Relaxed point defects in Al3Li3Sb2As4K6 (C222)

Each is one defect in a periodic cell, named by the atoms that it adds and removes. Nearby atoms may have rearranged, and its site needn't be the most stable one. Unless it was free, the lattice is the bulk crystal's, which may come from another functional.

One As vacancy (Al18As23K36Li18Sb12, charge +1), relaxed in r2SCAN+rVV10:
107
Lattice="-9.3545 -9.359 7.8539 -9.3545 9.359 7.8539 -9.3545 -9.359 -7.8539" pbc="T T T"
As -10.961 -10.93 -6.41
K -11.026 -7.941 -5.027
K -14.007 -13.991 -2.765
K -10.908 -10.864 -2.782
K -14.048 -7.84 -2.785
K -10.926 -4.68 -2.716
Sb -7.807 -4.683 -1.554
Sb -14.048 -4.649 -1.543
As -14.035 -10.867 -1.44
As -10.905 -7.841 -1.433
Al -0.18 -0.155 -0.07
Li -18.552 -15.873 0.04
Li -15.558 -12.366 0
Al -18.681 -12.328 0.012
Al -12.435 -12.296 -0.015
Li -18.698 -9.369 0.001
Al -15.583 -9.349 -0.003
Li -12.469 -9.347 0.001
Al -12.482 -6.377 0.002
Li -15.598 -6.331 0.003
Li -9.366 -6.333 0.015
Al -15.621 -2.966 0.023
Li -12.514 -2.978 0.022
Al -9.374 -2.965 0.001
Li -6.254 -3.028 -0.001
Al -3.165 -3.013 -0.026
Al -6.258 -0.014 -0.006
Li -3.167 -0.037 -0.003
As -17.122 -10.875 1.433
As -10.89 -10.867 1.43
As -20.274 -7.864 1.435
As -14.042 -7.832 1.432
As -7.802 -1.523 1.431
As -14.119 -1.417 1.445
As -10.912 1.525 1.435
As -4.699 1.492 1.433
Sb -20.158 -14.163 1.555
Sb -17.166 -4.682 1.569
Sb -10.938 -4.659 1.56
K -17.075 -13.951 2.734
K -20.284 -4.718 2.722
K -14.05 -4.666 2.728
K -7.81 -4.683 2.722
K -20.255 -10.904 2.797
K -14.032 -10.84 2.794
K -17.15 -7.86 2.796
K -10.915 -7.85 2.797
K -17.224 -1.507 2.78
K -10.925 -1.49 2.802
K -4.714 -1.518 2.799
K -7.797 1.495 2.798
K -13.93 1.567 2.826
K -10.969 -10.909 4.976
K -20.244 -7.86 5.044
K -14.052 -7.862 5.046
K -17.169 -10.859 5.061
K -23.399 -10.849 5.065
K -17.133 -4.684 5.139
K -14.026 -1.512 5.057
K -7.799 -1.507 5.058
K -17.151 1.493 5.133
K -10.893 1.479 5.07
K -14.038 4.668 5.143
K -7.799 4.662 5.134
K -10.88 -4.701 5.152
Sb -20.251 -4.68 6.291
Sb -14.001 -4.701 6.308
Sb -7.781 -4.7 6.312
Sb -10.915 4.662 6.289
As -20.303 -10.864 6.43
As -14.059 -10.885 6.405
As -10.899 -7.882 6.428
As -23.374 -7.826 6.416
As -17.141 -7.847 6.414
As -17.148 -1.523 6.42
As -10.904 -1.545 6.434
As -14.02 1.5 6.42
As -7.786 1.515 6.423
Li -18.714 -9.357 7.848
Li -15.586 -6.352 7.849
Al -24.801 -6.266 7.81
Li -21.788 -6.32 7.847
Al -21.825 -9.332 7.86
Li -25.053 -9.236 7.862
Al -18.692 -6.387 7.851
Al -12.478 -6.424 7.869
Li -12.428 -3.066 7.867
Li -18.689 -3.023 7.86
Al -15.571 -2.986 7.858
Al -18.703 -0.001 7.861
Li -15.575 -0.019 7.868
Al -12.46 -0.022 7.857
Al -15.594 2.958 7.857
Li -12.474 2.999 7.857
Al -9.361 2.954 7.858
Li -9.388 6.288 7.861
As -13.989 -1.55 9.292
As -17.156 1.51 9.29
Sb -17.126 -4.686 9.411
Sb -23.321 -4.64 9.419
Sb -14.047 4.662 9.403
K -20.234 -4.682 10.575
K -13.985 -4.697 10.57
K -17.141 -1.508 10.655
K -14.024 1.487 10.651
K -17.148 1.496 12.905
As -17.199 -1.499 14.305

One As vacancy (Al18As23K36Li18Sb12, charge +2, atomic moments summing to 0.3 μB), relaxed in r2SCAN+rVV10:
107
Lattice="-9.3545 -9.359 7.8539 -9.3545 9.359 7.8539 -9.3545 -9.359 -7.8539" pbc="T T T"
As -10.975 -10.942 -6.402
K -11.056 -7.942 -5.017
K -13.964 -13.934 -2.838
K -10.9 -10.865 -2.793
K -14.051 -7.833 -2.786
K -10.914 -4.673 -2.712
Sb -7.803 -4.676 -1.575
Sb -14.047 -4.637 -1.538
As -14.031 -10.862 -1.449
As -10.906 -7.833 -1.44
Al -0.302 -0.265 -0.162
Li -18.627 -15.816 -0.018
Al -18.675 -12.317 0.016
Li -15.549 -12.348 0.002
Al -12.422 -12.286 -0.033
Li -18.691 -9.363 -0.003
Al -15.577 -9.339 -0.009
Li -12.466 -9.34 -0.005
Al -12.477 -6.374 0.003
Li -15.591 -6.328 0.003
Li -9.361 -6.325 0.004
Al -15.613 -2.978 0.042
Li -12.502 -2.976 0.022
Al -9.366 -2.964 0.002
Li -6.255 -3.019 -0.016
Al -3.17 -3.011 -0.05
Li -3.201 -0.035 0.004
As -17.118 -10.872 1.43
As -10.888 -10.866 1.414
As -20.266 -7.862 1.428
As -14.038 -7.83 1.428
As -7.798 -1.518 1.427
As -14.11 -1.406 1.442
As -10.895 1.527 1.44
As -4.703 1.498 1.437
Sb -4.687 -4.691 1.523
Sb -20.156 -14.163 1.554
Sb -17.156 -4.688 1.58
Sb -10.934 -4.655 1.562
K -17.071 -13.929 2.738
K -20.28 -4.727 2.719
K -14.033 -4.669 2.738
K -7.8 -4.685 2.697
K -20.251 -10.9 2.796
K -14.029 -10.825 2.786
K -17.146 -7.865 2.797
K -10.91 -7.845 2.78
K -17.228 -1.519 2.779
K -10.913 -1.49 2.811
K -4.724 -1.515 2.794
K -7.792 1.5 2.801
K -13.898 1.578 2.839
K -11.003 -10.933 4.903
K -20.235 -7.855 5.03
K -14.049 -7.855 5.032
K -17.172 -10.852 5.055
K -23.394 -10.839 5.062
K -17.121 -4.679 5.139
K -10.888 -4.698 5.144
K -14.018 -1.52 5.057
K -7.79 -1.498 5.052
K -17.144 1.503 5.148
K -10.882 1.474 5.068
K -14.038 4.667 5.135
K -7.784 4.671 5.122
Sb -20.248 -4.672 6.282
Sb -13.99 -4.699 6.307
Sb -7.753 -4.716 6.317
Sb -10.914 4.67 6.277
As -20.3 -10.855 6.432
As -14.059 -10.879 6.389
As -10.894 -7.895 6.427
As -23.366 -7.802 6.413
As -17.134 -7.841 6.411
As -17.141 -1.522 6.412
As -10.891 -1.55 6.434
As -14.006 1.502 6.411
As -7.778 1.521 6.419
Al -24.665 -6.142 7.705
Li -18.703 -9.352 7.847
Al -15.615 -9.368 7.843
Li -24.971 -9.277 7.814
Al -18.678 -6.379 7.845
Li -15.584 -6.345 7.847
Al -18.699 0.002 7.844
Al -15.589 2.962 7.839
Li -12.463 3.001 7.845
Al -21.79 -9.326 7.871
Al -12.496 -6.422 7.874
Li -21.746 -6.314 7.858
Li -12.427 -3.06 7.863
Li -18.68 -3.022 7.853
Al -15.565 -2.983 7.854
Li -15.566 -0.016 7.857
Al -12.454 -0.019 7.857
Al -9.354 2.956 7.852
Li -9.382 6.258 7.877
As -13.985 -1.544 9.288
As -17.152 1.512 9.273
Sb -17.115 -4.682 9.414
Sb -23.306 -4.629 9.42
K -20.203 -4.681 10.57
K -13.987 -4.684 10.572
K -17.133 -1.506 10.639
K -14.018 1.498 10.634
K -17.144 1.493 12.874
As -17.208 -1.472 14.33

One As vacancy (Al9As11K18Li9Sb6, charge +3), relaxed in HSE06:
53
Lattice="6.2363 0 -7.8539 -3.1182 9.359 -7.8539 3.1182 9.359 7.8539" pbc="T T T"
K 1.555 7.815 -10.582
K 4.678 4.685 -10.533
K 4.719 10.858 -10.512
Sb 4.695 14.052 -9.433
As 4.663 7.838 -9.266
As 1.588 10.906 -9.268
Li 0.091 9.356 -7.952
Al -0.011 6.337 -7.753
Li 3.114 6.355 -7.831
Al 3.184 9.382 -7.802
Li 3.25 12.412 -7.833
Li 6.222 15.573 -7.792
Sb 4.766 4.576 -6.351
As 1.503 7.942 -6.405
As 4.716 10.877 -6.423
As 4.595 17.12 -6.371
Sb 1.642 14.08 -6.278
K 1.59 4.667 -5.113
K -1.635 7.796 -5.079
K 4.651 7.861 -5.091
K 4.721 13.996 -5.059
K 4.482 1.446 -5.038
K 1.75 10.942 -5.006
K 7.673 7.799 -3.005
K 4.754 4.816 -2.936
K 1.517 1.489 -2.783
K 1.532 7.858 -2.795
K 4.68 10.88 -2.78
K 1.587 14.063 -2.7
Sb 1.607 4.619 -1.494
As 4.648 7.844 -1.462
Sb 4.677 14.052 -1.483
As 7.801 10.821 -1.358
As 1.572 10.898 -1.45
As 1.504 17.271 -1.276
Al 3.565 3.376 -0.294
Al 8.92 8.975 -0.222
Li -0.042 3.008 -0.107
Al 6.22 6.382 -0.083
Al 0.023 6.43 0.026
Li 3.147 6.389 0.003
Li 6.103 9.332 0.026
Li 0.026 9.376 -0.022
Al 3.089 9.375 -0.02
Al 0.038 12.346 0.01
Li 3.099 12.377 0.002
Al 6.158 12.302 0.058
As 1.565 7.852 1.409
As 4.617 10.864 1.448
Sb 1.579 14.017 1.603
K 1.645 4.778 2.68
K 4.624 7.871 2.81
K 1.557 10.861 2.799

One As vacancy (Al9As11K18Li9Sb6, charge +2, atomic moments summing to 0.3 μB), relaxed in HSE06:
53
Lattice="6.2363 0 -7.8539 -3.1182 9.359 -7.8539 3.1182 9.359 7.8539" pbc="T T T"
K 1.545 7.835 -10.583
K 4.689 4.672 -10.532
K 4.707 10.856 -10.55
Sb 4.695 14.047 -9.427
As 4.661 7.837 -9.266
As 1.578 10.904 -9.28
Al 0.293 12.602 -8.021
Li -0.011 9.426 -7.891
Li 3.2 12.408 -7.856
Li 3.117 6.349 -7.821
Al -0.012 6.364 -7.783
Al 3.151 9.379 -7.822
Li 6.221 15.613 -7.819
As 1.506 7.929 -6.416
As 4.696 10.88 -6.43
As 4.619 17.143 -6.381
Sb 4.756 4.591 -6.337
Sb 1.631 14.08 -6.293
K 1.592 4.677 -5.126
K -1.626 7.831 -5.078
K 4.661 7.852 -5.089
K 4.713 14.014 -5.08
K 4.54 1.454 -5.048
K 1.685 10.935 -5.035
K 4.726 4.755 -2.863
K 7.713 7.817 -2.944
K 1.531 1.502 -2.789
K 1.534 7.856 -2.798
K 4.68 10.88 -2.787
K 1.587 14.053 -2.708
Sb 1.592 4.64 -1.517
As 4.657 7.844 -1.465
Sb 4.681 14.052 -1.492
As 7.813 10.836 -1.385
As 1.57 10.893 -1.442
As 1.51 17.243 -1.34
Al 9.039 9.083 -0.151
Al 6.226 6.385 -0.067
Li 0.063 2.931 -0.019
Al 0.019 6.408 0.017
Li 3.144 6.366 -0.014
Li 6.149 9.337 0.004
Li 0.016 9.369 -0.019
Al 3.102 9.366 -0.02
Al 0.023 12.346 0.007
Al 6.193 12.313 0.039
Li 3.108 12.38 -0.001
As 1.57 7.847 1.407
As 4.639 10.866 1.433
Sb 1.572 14.028 1.584
K 1.637 4.749 2.691
K 4.64 7.869 2.797
K 1.559 10.861 2.785

One As vacancy (Al9As11K18Li9Sb6, charge +1), relaxed in HSE06:
53
Lattice="6.2363 0 -7.8539 -3.1182 9.359 -7.8539 3.1182 9.359 7.8539" pbc="T T T"
K 1.539 7.849 -10.595
K 4.696 10.857 -10.574
K 4.687 4.662 -10.542
Sb 4.692 14.045 -9.42
As 4.658 7.838 -9.266
As 1.573 10.899 -9.296
Li -0.088 9.47 -7.854
Li 3.152 12.402 -7.874
Al 0.14 12.457 -7.9
Li 3.119 6.344 -7.816
Al -0.013 6.386 -7.815
Al 3.118 9.377 -7.846
Li 6.222 15.655 -7.841
As 1.508 7.916 -6.423
As 4.681 10.881 -6.441
As 4.646 17.17 -6.392
Sb 4.753 4.605 -6.331
Sb 1.608 14.067 -6.306
K 4.579 1.463 -5.051
K 1.586 4.684 -5.144
K 4.669 7.846 -5.098
K -1.614 7.852 -5.077
K 1.647 10.921 -5.051
K 4.707 14.029 -5.103
K 7.755 7.838 -2.877
K 1.541 1.506 -2.779
K 4.706 4.706 -2.794
K 1.535 7.856 -2.801
K 4.685 10.885 -2.79
K 1.581 14.046 -2.715
Sb 1.584 4.659 -1.531
As 4.666 7.844 -1.46
Sb 4.683 14.052 -1.506
As 7.814 10.847 -1.411
As 1.569 10.89 -1.44
As 1.515 17.219 -1.39
Al 9.17 9.201 -0.069
Li 0.139 2.877 0.033
Li 3.14 6.346 -0.025
Al 0.019 6.388 -0.001
Al 6.231 6.386 -0.043
Li 6.195 9.342 -0.013
Li 0.008 9.364 -0.021
Al 3.112 9.361 -0.018
Al 0.012 12.347 0.005
Al 6.223 12.318 0.02
Li 3.114 12.383 -0.005
As 1.572 7.845 1.404
As 4.655 10.866 1.421
Sb 1.569 14.039 1.569
K 1.623 4.741 2.709
K 4.654 7.863 2.789
K 1.562 10.866 2.774
